Relaxed surfaces of NbRh4Be3 (P4/mmm)

Miller indices refer to the conventional cell with roughly a = 4.1 Å, c = 5.9 Å. A slab's termination, or an adsorbate's site, needn't be the most stable one. Unless it was free, the lattice is the bulk crystal's, which may come from another functional.

A (112) slab with CO added as an adsorbate (Be12CNb4ORh16), relaxed in RPBE with the first 16 atoms held:
34
Lattice="5.793 0 0 0 8.3097 0 0 0 21.1591" pbc="T T F"
Rh 1.428 2.068 6.16
Rh 4.365 2.068 6.16
Nb 0 4.306 6.165
Be 2.896 0.134 6.334
Be 2.896 4.281 6.298
Be 0 0.046 6.433
Rh 1.503 6.386 6.353
Rh 4.29 6.386 6.353
Be 0 2.222 8.205
Nb 2.896 2.263 8.186
Be 0 6.433 8.201
Rh 1.458 0.094 8.286
Rh 4.335 0.094 8.286
Rh 1.434 4.411 8.335
Rh 4.359 4.411 8.335
Be 2.896 6.408 8.307
Rh 1.47 6.377 10.323
Rh 4.327 6.378 10.322
Be 2.898 0.353 10.429
Rh 1.428 2.414 10.355
Rh 4.367 2.414 10.355
Be 0.001 4.411 10.376
Nb 0.001 0.206 10.516
Be 2.898 4.355 10.466
Be 2.898 2.449 12.178
Be 0.001 2.511 12.268
Be 0.003 6.41 12.279
Rh 1.447 4.397 12.357
Rh 4.35 4.398 12.355
Rh 1.445 0.58 12.549
Nb 2.899 6.732 12.456
Rh 4.352 0.58 12.55
C 2.901 5 13.844
O 2.9 4.505 14.932
